Relaxed structures: Cu2MoCl6

In Cu2MoCl6, every Cl atom was replaced by Br or I. Each began in the structure of Cu2MoCl6, and the atoms and the lattice relaxed within its symmetry.

Cu2MoCl6 (R-3), spin-polarized, relaxed in r2SCAN+rVV10 (VASP):
{"group": "R-3", "cell": {"a": 6.201, "c": 17.327}, "sites": [["Cl", "18f", 0.0104, 0.362, 0.7486], ["Cu", "6c", 0, 0, 0.2519], ["Mo", "3a", 0, 0, 0]]}

Cu2MoBr6 (R-3), spin-polarized, relaxed in rev-vdW-DF2 (VASP):
{"group": "R-3", "cell": {"a": 6.579, "c": 18.4}, "sites": [["Br", "18f", 0.0081, 0.3634, 0.7486], ["Cu", "6c", 0, 0, 0.2552], ["Mo", "3a", 0, 0, 0]]}

Cu2MoI6 (R-3), spin-polarized, relaxed in rev-vdW-DF2 (VASP):
{"group": "R-3", "cell": {"a": 7.074, "c": 19.792}, "sites": [["Cu", "6c", 0, 0, 0.2559], ["I", "18f", 0.0065, 0.6464, 0.7488], ["Mo", "3a", 0, 0, 0]]}

Cu2MoBr6 (R-3), held on the lattice of Cu2MoCl6, spin-polarized, relaxed in r2SCAN+rVV10 (VASP):
{"group": "R-3", "cell": {"a": 6.201, "c": 17.322}, "sites": [["Br", "18f", 0.011, 0.6364, 0.2478], ["Cu", "6c", 0, 0, 0.2422], ["Mo", "3a", 0, 0, 0]]}

Cu2MoBr6 (R-3), held on the lattice of Cu2MoCl6, spin-polarized, relaxed in rev-vdW-DF2 (VASP):
{"group": "R-3", "cell": {"a": 6.216, "c": 17.415}, "sites": [["Br", "18f", 0.0109, 0.6339, 0.248], ["Cu", "6c", 0, 0, 0.2432], ["Mo", "3a", 0, 0, 0]]}
